Relaxed surfaces of SnSe (Fm-3m)

Miller indices refer to the conventional cell with roughly a = 6.0 Å. A slab's termination, or an adsorbate's site, needn't be the most stable one. Unless it was free, the lattice is the bulk crystal's, which may come from another functional.

A (100) slab (5 Se and 5 Sn atoms), relaxed in r2SCAN+rVV10:
10
Lattice="4.2299 0 0 0 4.2299 0 0 0 26.2441" pbc="T T F"
Se 0 0 7.242
Sn 2.115 2.115 7.239
Sn 0 0 10.043
Se 2.115 2.115 10.04
Se 0 0 13.122
Sn 2.115 2.115 13.122
Sn 0 0 16.201
Se 2.115 2.115 16.204
Se 0 0 19.002
Sn 2.115 2.115 19.005

A (110) slab (14 Se and 14 Sn atoms), relaxed in r2SCAN+rVV10:
28
Lattice="5.982 0 0 0 8.4599 0 0 0 29.0848" pbc="T T F"
Se 2.991 8.35 7.137
Sn 0 8.314 7.182
Sn 2.991 1.847 9.004
Se 0 1.858 8.957
Sn 2.991 6.344 9.053
Se 0 6.358 9.171
Se 2.991 8.324 11.014
Sn 0 8.382 11.107
Sn 0 4.238 11.397
Se 2.991 4.234 11.508
Se 0 6.218 13.274
Sn 2.991 6.21 13.399
Sn 2.991 2.163 13.532
Se 0 2.184 13.583
Se 2.991 4.161 15.502
Sn 0 4.182 15.553
Sn 0 0.135 15.686
Se 2.991 0.127 15.811
Se 0 2.111 17.577
Sn 2.991 2.107 17.688
Sn 2.991 6.423 17.978
Se 0 6.481 18.071
Se 2.991 8.447 19.914
Sn 0 0.001 20.032
Sn 0 4.498 20.081
Se 2.991 4.487 20.128
Se 0 6.455 21.948
Sn 2.991 6.491 21.903

A (311) slab (18 Se and 18 Sn atoms), relaxed in r2SCAN+rVV10:
36
Lattice="7.3265 0 0 2.4422 8.0997 0 0 0 30.5129" pbc="T T F"
Sn 0.04 0.009 7.443
Se 2.253 1.416 8.076
Se 3.54 5.691 8.071
Sn 5.947 7.077 8.783
Sn 5.127 2.965 8.962
Se 6.131 0.434 9.897
Se 7.363 4.358 9.855
Sn 1.302 1.898 10.629
Sn 2.591 5.843 10.629
Se 3.832 3.299 11.348
Se 5.038 7.29 11.396
Sn 6.183 4.795 12.414
Sn 4.946 0.734 12.621
Se 7.266 2.197 13.571
Se 8.491 6.306 13.584
Sn 2.476 3.718 14.42
Sn 3.644 7.718 14.401
Se 3.663 1.105 15.256
Se 4.884 5.154 15.256
Sn 6.124 2.591 16.112
Sn 7.293 6.591 16.093
Se 0.06 0.012 16.942
Se 1.277 4.003 16.929
Sn 2.381 1.475 17.892
Sn 3.586 5.514 18.099
Se 4.73 3.019 19.117
Se 5.937 7.01 19.165
Sn 6.025 0.311 19.883
Sn 7.178 4.465 19.883
Se 1.195 1.775 20.616
Se 2.406 5.951 20.658
Sn 4.642 7.344 21.551
Sn 3.822 3.232 21.73
Se 5.074 0.793 22.437
Se 6.228 4.618 22.441
Sn 7.287 2.2 23.07
